Relaxed structures from a DFT study of an O vacancy holding one H in amorphous InGaZnO4 of low density (4.75 g/cm³)

They can include metastable forms and reference structures, such as a clean host or a free molecule. Learned potentials proposed many of the starting structures, and made any amorphous part.

A periodic cell (Ga24HIn24O95Zn24, charge -1), relaxed in r2SCAN:
168
Lattice="13.6523 0 0 0 13.6523 0 0 0 13.6523" pbc="T T T"
O 0.635 0.492 0.096
Zn 7.842 5.121 0.136
In 11.025 9.596 0.196
O 6.164 0.531 0.29
O 1.746 6.499 0.527
In 12.743 12.85 0.495
O 9.727 5.055 0.576
O 11.513 7.675 0.608
In 2.074 1.848 0.724
O 12.669 10.752 0.652
O 8.871 9.561 0.772
O 7.522 6.996 1.001
In 5.369 7.817 1.034
O 6.694 3.931 1.131
Ga 0.624 5.158 1.132
Ga 7.462 10.738 1.196
Zn 9.357 13.43 1.273
O 1.816 3.776 1.433
O 3.503 8.771 1.393
O 4.135 2.022 1.453
O 11.222 13.562 1.718
Zn 5.026 0.183 1.823
Ga 2.04 7.735 1.85
O 0.451 8.579 2.036
O 6.096 9.844 2.097
O 3.734 12.465 2.055
O 8.224 12.022 2.191
Ga 13.602 10.381 2.29
Ga 9.833 4.916 2.384
In 4.01 10.454 2.481
O 13.399 5.753 2.638
In 12.303 7.583 2.615
O 13.534 12.349 2.562
Zn 8.42 7.208 2.67
O 1.682 1.329 2.809
O 8.926 0.868 2.875
Zn 10.64 1.642 2.919
Ga 6.495 4.357 2.879
O 1.806 10.723 2.931
In 1.882 12.938 2.943
O 10.404 6.602 3.002
In 3.317 3.214 3.094
O 10.681 3.526 3.101
O 5.539 7.386 3.09
O 4.734 4.792 3.31
O 8.092 5.259 3.286
O 12.134 9.747 3.304
O 6.181 0.256 3.389
O 2.432 6.678 3.357
Zn 11.945 12.945 3.516
Ga 7.87 13.196 3.574
Zn 6.665 8.901 3.777
Ga 4.181 6.495 3.944
O 12.163 1.222 4.064
In 0.359 2.273 4.188
O 6.877 3.206 4.309
O 8.463 8.181 4.269
O 1.876 3.734 4.409
In 0.838 5.554 4.432
Ga 5.957 1.642 4.526
O 4.137 1.979 4.649
O 3.801 10.031 4.587
Ga 2.104 10.685 4.795
Zn 11.166 3.884 4.92
O 12.288 7.442 5.016
O 2.122 12.555 5.024
O 13.081 4.028 5.098
In 10.195 7.123 5.085
Zn 12.58 9.535 5.122
O 11.29 12.518 5.337
O 8.064 12.584 5.28
In 7.884 4.712 5.52
O 6.305 9.392 5.556
O 4.038 7.155 5.658
O 0.86 9.805 5.688
O 9.928 5.129 5.76
Ga 4.606 8.955 5.912
O 0.301 1.165 6.022
Ga 9.644 12.183 6.136
In 11.828 0.728 6.26
O 5.936 1.027 6.276
O 0.983 6.206 6.366
Zn 7.636 8.255 6.362
Ga 4.184 1.798 6.512
O 11.298 2.707 6.525
O 7.008 6.27 6.541
Ga 1.542 13.515 6.5
O 9.54 7.993 6.827
Zn 13.263 3.284 6.851
O 12.284 9.428 7.029
O 9.512 0.177 7.133
In 13.062 7.378 7.089
O 8.147 3.453 7.182
O 2.793 0.972 7.328
O 4.933 3.253 7.33
In 2.624 7.218 7.336
In 7.365 13.587 7.261
O 9.454 10.907 7.416
Zn 9.998 3.611 7.647
O 3.842 9.004 7.582
O 0.805 12.322 7.655
In 0.667 10.2 7.774
Ga 6.621 3.027 8.086
O 0.997 8.217 8.205
O 7.023 8.65 8.262
O 6.646 12.008 8.277
O 12.184 0.745 8.445
O 11.619 6.522 8.403
O 0.468 3.085 8.475
Ga 10.007 7.461 8.461
Zn 7.759 10.462 8.546
In 11.204 10.451 8.506
In 6.816 6.481 8.593
Zn 4.184 4.364 8.738
O 2.854 5.67 8.654
Zn 10.295 0.231 8.855
O 7.058 1.432 8.885
Zn 1.865 1.647 8.968
Zn 5.162 8.938 9.073
O 11.094 3.726 9.211
Zn 1.346 4.687 9.188
In 4.665 12.145 9.198
O 6.193 4.44 9.29
O 8.817 6.348 9.357
O 13.145 10.706 9.399
In 13.203 12.762 9.446
Zn 12.525 2.402 9.546
O 10.367 8.881 9.588
O 10.978 12.213 9.647
O 3.002 3.061 9.692
Ga 11.719 5.322 9.845
O 5.36 7.132 9.907
O 0.957 0.409 10.207
O 13.477 5.232 10.342
O 5.011 10.367 10.321
O 8.024 10.503 10.546
O 9.757 0.799 10.581
In 7.85 1.341 10.783
Ga 9.477 9.585 11.029
Zn 6.309 4.226 11.206
Ga 9.058 6.284 11.178
H 6.827 13.419 11.333
O 13.255 2.563 11.421
O 10.785 5.747 11.414
Ga 3.067 3.132 11.495
Zn 6.365 10.287 11.617
In 10.489 12.733 11.636
Zn 5.678 7.07 11.725
Ga 0.466 0.963 11.915
Ga 0.117 4.279 11.899
O 7.475 5.705 11.932
O 1.961 4.547 12.004
O 9.181 7.985 12.005
O 7.215 2.737 12.074
O 10.522 10.621 12.136
O 12.48 13.276 12.055
O 4.665 3.68 12.204
O 2.331 1.699 12.322
O 6.363 8.638 12.809
Ga 7.156 13.068 12.911
Zn 3.068 5.698 13.055
O 8.989 13.26 13.068
O 4.745 6.441 13.262
O 6.687 11.36 13.285
Zn 11.299 5.923 13.364
Ga 8.06 8.24 13.42
O 13.003 4.881 13.456
In 5.709 2.529 13.623

A periodic cell (Ga24HIn24O95Zn24, charge -1), relaxed in HSE06:
168
Lattice="13.6523 0 0 0 13.6523 0 0 0 13.6523" pbc="T T T"
O 0.665 0.462 0.105
Zn 7.848 5.12 0.14
In 11.03 9.602 0.182
O 6.149 0.534 0.281
O 1.718 6.502 0.528
In 12.754 12.858 0.52
O 9.732 5.057 0.586
O 11.512 7.692 0.604
In 2.067 1.846 0.735
O 12.651 10.766 0.663
O 8.871 9.57 0.763
O 7.517 7.003 0.99
In 5.357 7.827 1.015
O 6.693 3.921 1.131
Ga 0.615 5.153 1.14
Ga 7.458 10.738 1.195
Zn 9.375 13.416 1.291
O 1.784 3.76 1.446
O 3.495 8.775 1.39
O 4.124 2.027 1.453
O 11.239 13.574 1.729
Zn 5.024 0.185 1.83
Ga 2.031 7.738 1.842
O 0.446 8.582 2.03
O 6.087 9.85 2.088
O 3.735 12.455 2.067
O 8.211 12.022 2.193
Ga 13.594 10.378 2.288
Ga 9.844 4.915 2.391
In 4.002 10.449 2.474
O 13.403 5.77 2.645
In 12.299 7.592 2.609
O 13.539 12.342 2.574
Zn 8.429 7.19 2.656
O 1.68 1.308 2.811
O 8.95 0.851 2.895
Zn 10.658 1.651 2.905
Ga 6.505 4.35 2.879
O 1.801 10.722 2.926
In 1.885 12.927 2.938
O 10.411 6.605 2.995
In 3.331 3.211 3.091
O 10.698 3.531 3.097
O 5.523 7.385 3.057
O 4.742 4.784 3.301
O 8.099 5.248 3.276
O 2.434 6.664 3.33
O 12.138 9.735 3.303
O 6.199 0.28 3.384
Zn 11.956 12.959 3.528
Ga 7.876 13.194 3.582
Zn 6.656 8.892 3.764
Ga 4.179 6.489 3.919
O 12.182 1.232 4.069
In 0.379 2.259 4.187
O 6.88 3.219 4.323
O 8.453 8.172 4.252
O 1.885 3.724 4.387
In 0.855 5.535 4.415
Ga 5.97 1.65 4.533
O 3.79 10.024 4.572
O 4.154 1.995 4.655
Ga 2.102 10.687 4.784
Zn 11.189 3.892 4.919
O 12.25 7.46 5.032
O 2.131 12.552 5.013
O 13.108 4.009 5.095
In 10.175 7.13 5.074
Zn 12.58 9.527 5.127
O 8.069 12.584 5.284
O 11.28 12.553 5.359
In 7.893 4.711 5.53
O 6.283 9.368 5.541
O 4.019 7.146 5.629
O 9.923 5.136 5.714
O 0.853 9.832 5.688
Ga 4.587 8.939 5.895
O 0.321 1.151 6.014
Ga 9.638 12.208 6.16
In 11.855 0.738 6.253
O 5.939 1.013 6.269
O 0.965 6.241 6.319
Zn 7.619 8.246 6.361
Ga 4.2 1.788 6.513
O 11.31 2.702 6.522
Ga 1.565 13.504 6.495
O 7.006 6.251 6.554
Zn 13.28 3.27 6.85
O 9.527 7.979 6.822
O 12.285 9.433 7.043
In 13.047 7.381 7.081
O 9.469 0.181 7.167
O 8.152 3.463 7.193
O 2.806 0.964 7.325
O 4.945 3.232 7.342
In 2.609 7.204 7.313
In 7.345 13.584 7.28
O 9.479 10.929 7.439
O 3.821 8.975 7.559
Zn 10.002 3.563 7.661
O 0.847 12.306 7.653
In 0.666 10.185 7.767
Ga 6.63 3.039 8.101
O 0.99 8.208 8.18
O 7.003 8.658 8.25
O 6.625 12.018 8.288
O 12.193 0.732 8.426
O 11.618 6.53 8.408
O 0.477 3.073 8.479
Ga 10.008 7.472 8.457
In 11.217 10.456 8.523
O 2.841 5.649 8.605
In 6.815 6.501 8.595
Zn 7.746 10.473 8.55
Zn 4.181 4.353 8.732
Zn 10.311 0.203 8.862
O 7.062 1.446 8.893
Zn 1.885 1.638 8.981
Zn 5.133 8.948 9.064
O 11.103 3.725 9.215
Zn 1.354 4.674 9.216
O 6.192 4.451 9.29
In 4.669 12.207 9.292
O 8.807 6.378 9.359
O 13.167 10.714 9.385
In 13.233 12.759 9.407
Zn 12.538 2.4 9.552
O 10.366 8.892 9.585
O 2.999 3.066 9.711
O 11.028 12.214 9.671
Ga 11.715 5.325 9.845
O 5.36 7.136 9.897
O 0.939 0.404 10.22
O 4.991 10.371 10.325
O 13.468 5.218 10.351
O 8.018 10.488 10.549
O 9.738 0.769 10.581
In 7.844 1.323 10.783
Ga 9.473 9.586 11.028
Zn 6.325 4.21 11.203
Ga 9.05 6.293 11.174
H 6.833 13.418 11.339
O 13.254 2.555 11.438
O 10.774 5.755 11.404
Ga 3.07 3.133 11.512
Zn 6.353 10.297 11.617
In 10.504 12.741 11.648
Zn 5.678 7.094 11.717
Ga 0.456 0.952 11.934
Ga 0.114 4.27 11.908
O 7.478 5.701 11.931
O 1.958 4.555 11.988
O 9.168 7.99 12.002
O 7.223 2.717 12.07
O 10.516 10.622 12.133
O 12.458 13.302 12.118
O 4.679 3.652 12.202
O 2.311 1.718 12.338
O 6.364 8.647 12.816
Ga 7.168 13.076 12.929
Zn 3.027 5.759 13.018
O 8.998 13.251 13.082
O 4.71 6.481 13.238
O 6.691 11.371 13.289
Zn 11.297 5.926 13.359
Ga 8.057 8.249 13.421
O 13.002 4.877 13.459
In 5.717 2.525 13.622

A periodic cell (Ga24HIn24O95Zn24, charge +1), relaxed in r2SCAN:
168
Lattice="13.6523 0 0 0 13.6523 0 0 0 13.6523" pbc="T T T"
O 10.908 12.526 0.001
In 13.053 12.8 0.139
In 5.532 2.826 0.235
In 10.976 10.274 0.234
Zn 7.601 5.36 0.287
O 8.587 9.88 0.467
O 13.037 10.735 0.465
O 5.529 0.781 0.589
In 1.851 2.241 0.592
O 9.46 4.937 0.696
O 1.812 6.264 0.69
Zn 9.401 13.442 0.678
Ga 0.423 5.05 0.987
O 7.638 7.252 1.032
In 5.317 7.727 1.138
Ga 7.077 10.714 1.069
O 3.7 3.155 1.302
O 6.654 4.096 1.42
O 10.918 8.601 1.352
O 3.422 8.653 1.497
O 7.567 12.421 1.618
O 0.713 3.465 1.91
Ga 1.925 7.619 1.906
Zn 9.204 8.014 2.094
O 0.389 8.631 2.191
O 6.016 9.744 2.19
Ga 0.087 10.513 2.193
O 0.089 12.645 2.192
Zn 5.207 0.023 2.342
O 3.932 12.374 2.296
O 9.59 0.327 2.5
Ga 9.531 4.985 2.545
O 13.332 5.875 2.522
In 12.249 7.612 2.626
In 3.974 10.319 2.577
O 2.05 1.385 2.741
O 10.407 6.553 2.946
O 1.839 10.786 2.941
In 2.025 13.001 2.893
Zn 10.603 1.772 3.145
Ga 6.465 4.545 3.179
O 5.497 7.243 3.17
Ga 8.126 13.177 3.249
O 10.404 3.58 3.255
O 6.644 0.589 3.416
In 3.388 3.092 3.378
O 2.379 6.642 3.463
O 12.386 10.741 3.479
In 0.27 2.323 3.621
O 8.006 5.473 3.584
O 12.267 1.043 3.732
O 4.714 4.724 3.749
Zn 6.808 8.535 3.718
Zn 12.336 12.701 3.674
O 8.675 8.578 3.877
Ga 4.107 6.452 4.076
In 0.759 5.472 4.26
O 7.039 3.282 4.509
O 4.398 1.823 4.733
O 1.915 3.686 4.684
O 3.785 10.062 4.691
Ga 6.268 1.696 4.79
O 12.066 7.782 4.823
Ga 2.063 10.715 4.828
O 8.372 12.269 4.784
O 13.072 3.862 4.897
In 9.985 7.267 4.927
Zn 11.182 4.035 5.015
O 2.149 12.572 4.969
Zn 12.502 9.761 5.082
O 6.362 9.341 5.534
O 11.54 12.743 5.529
In 7.99 4.721 5.749
O 4.021 7.221 5.732
O 0.817 9.806 5.684
O 0.505 1.243 5.775
O 9.986 5.319 5.815
Ga 4.56 9.004 6.002
Zn 7.644 10.781 5.998
Ga 9.805 12.464 5.984
O 10.771 2.476 6.128
In 12.12 0.984 6.197
O 0.732 6.227 6.189
Zn 0.761 3.295 6.3
Ga 1.619 13.535 6.434
O 6.104 0.901 6.453
Zn 7.37 7.989 6.547
Ga 4.349 1.663 6.606
O 6.809 6.125 6.713
O 9.275 7.935 6.757
O 9.477 10.854 6.76
In 12.855 7.417 6.968
O 12.142 9.444 6.972
O 9.338 0.182 7.18
In 2.396 7.221 7.179
O 2.877 0.93 7.322
O 8.13 3.439 7.427
O 4.975 3.054 7.6
O 3.608 9.031 7.578
O 6.805 11.719 7.573
O 0.945 12.304 7.593
Zn 10.03 3.334 7.653
In 0.482 10.202 7.735
In 7.389 13.651 7.783
O 0.804 8.196 8.136
O 0.615 3.145 8.162
O 6.59 8.514 8.28
In 10.918 10.544 8.283
O 12.218 0.72 8.381
Ga 6.66 2.982 8.396
O 2.777 5.62 8.397
Ga 9.83 7.421 8.392
O 11.502 6.61 8.453
Zn 1.997 1.841 8.848
Zn 4.098 4.345 8.809
In 6.56 6.401 8.776
Zn 10.341 0.272 8.858
O 11.223 3.702 9.05
In 6.868 10.391 9.106
Zn 1.315 4.705 9.188
Zn 4.548 8.706 9.224
O 12.828 10.95 9.181
O 7.211 1.428 9.317
Zn 12.706 2.46 9.274
O 9.957 9.004 9.336
O 8.612 6.388 9.351
In 13.482 12.873 9.359
O 6.089 4.41 9.482
O 10.201 12.078 9.496
Ga 11.705 5.3 9.794
O 2.822 3.278 9.897
O 1.242 0.533 10.019
O 5.039 7.025 10.068
O 5.062 10.298 10.161
O 13.482 5.212 10.365
O 10.031 0.844 10.713
H 4.774 1.404 10.727
O 7.793 10.414 10.934
Ga 9.415 9.586 10.976
O 13.302 2.55 11.157
Ga 8.912 6.279 11.156
In 8.19 1.461 11.26
Ga 3.649 2.343 11.287
O 10.573 5.521 11.313
Zn 6.215 4.216 11.393
In 10.818 12.591 11.429
O 12.902 13.097 11.544
Ga 0.633 1.055 11.716
Zn 5.888 10.321 11.838
Ga 0.07 4.173 11.907
Zn 5.424 6.947 11.879
O 9.087 7.979 11.931
O 10.693 10.491 11.872
O 7.345 5.768 11.999
O 7.126 2.796 12.332
O 4.487 3.743 12.276
O 2.434 1.484 12.354
O 8.2 0.009 12.809
O 6.094 8.625 12.87
O 1.547 4.076 13.005
Zn 10.91 5.131 13.221
Ga 7.896 8.375 13.248
O 12.739 4.918 13.317
O 6.029 11.487 13.361
Zn 3.217 5.083 13.454
O 4.795 6.202 13.503
O 0.252 0.969 13.582
Ga 6.645 13.186 13.595

A periodic cell (Ga24HIn24O95Zn24, charge +1), relaxed in HSE06:
168
Lattice="13.6523 0 0 0 13.6523 0 0 0 13.6523" pbc="T T T"
O 10.96 12.507 0.051
In 5.641 2.746 0.174
In 11.044 10.249 0.235
In 13.084 12.791 0.151
O 5.645 0.704 0.272
Zn 7.642 5.36 0.3
O 8.608 9.811 0.535
O 13.085 10.725 0.464
In 1.94 2.202 0.643
O 1.706 6.404 0.605
O 9.489 4.917 0.711
Zn 9.448 13.404 0.732
Ga 0.458 5.087 1.02
O 7.632 7.235 1.034
In 5.274 7.777 1.111
Ga 7.104 10.675 1.093
O 6.616 4.095 1.36
O 10.956 8.597 1.365
O 3.408 8.737 1.499
O 3.987 2.335 1.577
O 7.671 12.374 1.557
Ga 1.912 7.697 1.884
Zn 4.84 0.438 2.01
O 0.987 3.563 1.962
Zn 9.213 8.051 2.1
O 0.361 8.644 2.244
O 5.986 9.768 2.2
Ga 0.073 10.526 2.22
O 3.854 12.491 2.242
O 0.07 12.632 2.2
O 9.413 0.442 2.505
O 13.317 5.847 2.549
In 3.966 10.442 2.541
Ga 9.534 4.981 2.558
In 12.244 7.59 2.657
O 1.892 1.376 2.863
O 10.388 6.556 2.96
O 1.826 10.796 2.967
In 1.975 13.003 2.957
Zn 10.546 1.774 3.141
Ga 6.427 4.455 3.137
O 5.47 7.231 3.11
Ga 7.944 13.236 3.198
O 6.403 0.558 3.28
O 10.439 3.594 3.25
O 2.365 6.627 3.373
In 3.324 3.022 3.473
O 12.369 10.76 3.493
In 0.192 2.368 3.593
O 4.646 4.691 3.602
O 7.968 5.373 3.565
O 12.238 1.074 3.661
Zn 6.77 8.523 3.702
Zn 12.319 12.727 3.671
O 8.641 8.523 3.893
Ga 4.083 6.426 3.999
In 0.786 5.485 4.273
O 6.933 3.218 4.505
Ga 6.152 1.609 4.726
O 3.792 10.076 4.657
O 4.307 1.811 4.842
O 1.943 3.757 4.776
O 12.036 7.789 4.836
Ga 2.07 10.704 4.843
O 8.279 12.366 4.762
O 13.088 3.869 4.885
In 9.973 7.246 4.94
Zn 11.184 4.023 5.018
O 2.134 12.556 5.015
Zn 12.5 9.761 5.085
O 6.357 9.327 5.529
O 11.484 12.811 5.495
In 7.94 4.674 5.716
O 3.98 7.204 5.651
O 0.809 9.831 5.709
O 0.474 1.215 5.817
O 9.934 5.288 5.793
Ga 4.55 8.973 5.936
Ga 9.749 12.51 5.93
Zn 7.594 10.836 5.971
O 10.824 2.501 6.189
O 0.721 6.3 6.162
In 12.112 0.977 6.264
Zn 0.775 3.243 6.31
O 6.089 0.859 6.426
Zn 7.394 7.995 6.546
Ga 1.614 13.527 6.476
Ga 4.357 1.623 6.687
O 6.83 6.12 6.703
O 9.465 10.895 6.708
O 9.301 7.925 6.77
In 12.862 7.456 6.985
O 12.133 9.463 6.986
O 9.332 0.179 7.194
In 2.396 7.216 7.165
O 2.864 0.916 7.38
O 8.129 3.454 7.427
O 3.639 8.976 7.532
O 6.808 11.737 7.588
O 0.958 12.3 7.647
O 4.993 3.006 7.67
Zn 10.037 3.416 7.661
In 7.384 0.015 7.766
In 0.46 10.218 7.753
O 0.82 8.222 8.133
O 0.617 3.132 8.188
O 6.633 8.511 8.287
In 10.884 10.576 8.26
O 12.233 0.703 8.425
Ga 6.688 2.983 8.429
O 2.773 5.614 8.374
Ga 9.856 7.439 8.408
O 11.528 6.622 8.47
Zn 4.106 4.348 8.815
In 6.604 6.397 8.758
Zn 10.348 0.234 8.867
Zn 1.996 1.836 8.907
O 11.235 3.736 9.081
In 6.844 10.394 9.091
Zn 1.326 4.694 9.197
Zn 4.56 8.681 9.192
O 12.796 10.979 9.17
O 7.245 1.416 9.32
Zn 12.694 2.465 9.308
O 9.986 9.024 9.339
O 8.642 6.398 9.363
In 13.498 12.868 9.408
O 6.118 4.423 9.488
O 10.186 12.059 9.538
Ga 11.735 5.324 9.824
O 2.832 3.299 9.936
O 5.065 6.999 10.027
O 1.264 0.507 10.08
O 5.051 10.271 10.146
O 13.507 5.208 10.413
O 10.09 0.856 10.714
H 4.792 1.442 10.716
O 7.786 10.412 10.897
Ga 9.415 9.613 10.966
O 13.345 2.543 11.193
Ga 8.934 6.297 11.165
In 8.246 1.432 11.257
Ga 3.68 2.373 11.318
O 10.598 5.547 11.34
Zn 6.254 4.218 11.395
In 10.811 12.606 11.466
O 12.902 13.096 11.589
Ga 0.669 1.054 11.761
Zn 5.487 6.995 11.837
Zn 5.893 10.299 11.817
Ga 0.111 4.156 11.942
O 9.09 7.999 11.92
O 10.659 10.515 11.91
O 7.361 5.79 12.007
O 7.228 2.813 12.287
O 4.535 3.734 12.343
O 2.471 1.517 12.392
O 8.335 13.584 12.747
O 6.124 8.618 12.87
O 1.627 4.102 13.015
Zn 10.941 5.088 13.227
Zn 3.094 5.347 13.235
Ga 7.916 8.352 13.262
O 12.771 4.814 13.378
O 4.682 6.325 13.425
O 6.09 11.413 13.354
Ga 6.785 13.076 13.527
O 0.328 0.952 13.627

A periodic cell (Ga24HIn24O95Zn24, charge +1), relaxed in r2SCAN:
168
Lattice="13.6523 0 0 0 13.6523 0 0 0 13.6523" pbc="T T T"
O 10.971 12.779 0.026
In 5.511 2.65 0.123
Zn 7.802 5.131 0.122
In 11.102 9.679 0.122
In 13.008 12.609 0.061
H 3.515 1.795 0.291
O 5.731 0.614 0.357
O 9.68 5.127 0.544
O 12.98 10.567 0.454
O 11.464 7.723 0.553
In 1.817 2.012 0.697
O 1.739 6.258 0.67
O 8.862 9.655 0.709
Zn 9.621 0.006 0.91
O 7.405 6.988 1.022
In 5.29 7.812 1.008
O 6.623 4.061 1.132
Ga 0.308 5.148 1.102
Ga 7.374 10.686 1.05
O 3.447 8.755 1.486
O 7.944 12.388 1.551
O 0.787 3.488 1.748
Ga 2.028 7.615 1.907
O 6.06 9.954 2.131
Zn 5.01 0.365 2.158
O 0.464 8.492 2.16
Ga 0.014 10.321 2.199
O 3.772 12.555 2.188
O 4.968 2.391 2.334
O 13.509 12.465 2.272
Ga 9.742 5.021 2.372
In 3.947 10.517 2.466
In 12.155 7.646 2.595
O 9.476 0.574 2.73
O 13.261 5.843 2.653
O 1.96 1.419 2.832
Ga 6.34 3.871 2.924
Zn 7.619 6.838 2.928
O 1.748 10.806 2.897
In 1.864 13.015 2.915
O 10.287 6.676 3.016
O 10.712 3.7 3.091
O 5.557 7.392 3.092
O 12.13 9.874 3.203
O 7.978 4.998 3.334
Ga 8.091 13.138 3.27
O 2.504 6.598 3.414
O 6.408 0.099 3.526
In 0.272 2.554 3.63
Zn 12.29 12.984 3.592
O 12.331 1.25 3.746
Zn 10.454 1.918 3.659
In 3.51 2.994 3.689
Zn 6.596 9.068 3.746
O 4.836 4.712 3.768
Ga 4.261 6.451 4.046
In 0.809 5.631 4.347
O 8.141 8.026 4.325
O 7.002 2.896 4.411
O 3.751 10.116 4.591
O 1.907 3.753 4.673
O 8.488 12.162 4.745
Ga 6.127 1.351 4.802
Ga 2.024 10.724 4.779
Zn 11.264 4.194 4.905
O 4.278 1.591 4.991
O 13.131 3.995 5.044
In 10.031 7.146 5.035
O 12.129 7.526 4.989
O 2.019 12.581 4.977
Zn 12.476 9.576 5.06
O 11.595 12.774 5.354
In 7.802 4.534 5.548
O 6.293 9.613 5.567
O 0.767 9.827 5.635
O 10.685 2.404 5.741
O 4.089 7.312 5.671
O 9.837 5.14 5.796
O 0.559 1.339 5.875
Ga 9.892 12.446 5.937
Ga 4.544 9.122 5.964
Zn 7.676 10.89 6.1
In 12.159 1.036 6.15
O 0.856 6.257 6.285
Zn 7.402 7.95 6.258
Zn 0.825 3.355 6.417
O 6.826 6.068 6.547
Ga 1.623 13.571 6.486
O 6.129 0.743 6.559
Ga 4.408 1.503 6.837
O 9.315 7.985 6.761
O 9.562 10.887 6.804
In 12.906 7.421 7.049
O 12.165 9.479 6.984
O 9.474 0.183 7.13
In 2.489 7.279 7.185
O 8.095 3.328 7.257
Zn 10.012 3.472 7.291
O 2.892 0.82 7.504
O 5.056 3.058 7.507
O 3.613 9.116 7.548
O 0.925 12.342 7.64
In 0.479 10.246 7.714
O 6.908 11.774 7.677
In 7.552 0.032 7.859
O 6.639 8.499 8.064
O 0.873 8.251 8.152
O 12.279 0.786 8.296
O 0.774 3.252 8.305
Ga 6.707 2.989 8.368
O 2.865 5.65 8.393
O 11.462 6.625 8.375
Ga 9.833 7.498 8.393
In 10.96 10.587 8.357
In 6.614 6.403 8.601
Zn 4.14 4.309 8.701
Zn 10.437 0.306 8.848
O 11.155 3.73 8.761
Zn 2.047 1.826 8.997
In 6.949 10.291 9.047
Zn 12.69 2.585 9.172
Zn 1.296 5.037 9.236
Zn 4.596 8.706 9.153
O 12.873 10.965 9.223
O 7.22 1.464 9.342
O 8.616 6.454 9.33
O 6.161 4.446 9.408
O 10.036 9.024 9.406
In 13.46 12.916 9.41
O 10.257 12.145 9.567
Ga 11.557 5.271 9.678
O 3.36 2.934 9.848
O 5.158 7.049 9.958
O 1.146 0.637 10.196
O 13.301 5.224 10.197
O 5.178 10.211 10.175
O 10.076 0.972 10.622
O 7.888 10.466 10.852
Ga 9.447 9.582 11.037
O 12.884 2.648 11.128
Ga 8.928 6.3 11.129
In 8.286 1.587 11.245
Zn 6.131 4.258 11.321
O 10.613 5.629 11.269
O 1.933 5.07 11.397
Ga 2.955 3.479 11.506
O 12.734 13.182 11.519
In 10.598 12.722 11.568
Ga 0.215 1.184 11.717
Ga 0.102 4.224 11.746
Zn 5.711 7.138 11.742
Zn 6.096 10.291 11.812
O 7.348 5.783 11.939
O 9.157 7.965 12.012
O 10.634 10.555 11.998
O 7.088 2.839 12.226
O 1.467 2.766 12.37
O 4.506 3.855 12.391
O 8.522 0.098 12.786
Zn 2.822 6.055 12.757
O 6.383 8.674 12.926
O 4.505 6.688 13.143
O 12.943 4.996 13.235
Zn 11.201 5.96 13.226
O 6.401 11.437 13.308
O 0.574 0.574 13.492
Ga 8.111 8.195 13.503
Ga 7.008 13.129 13.559
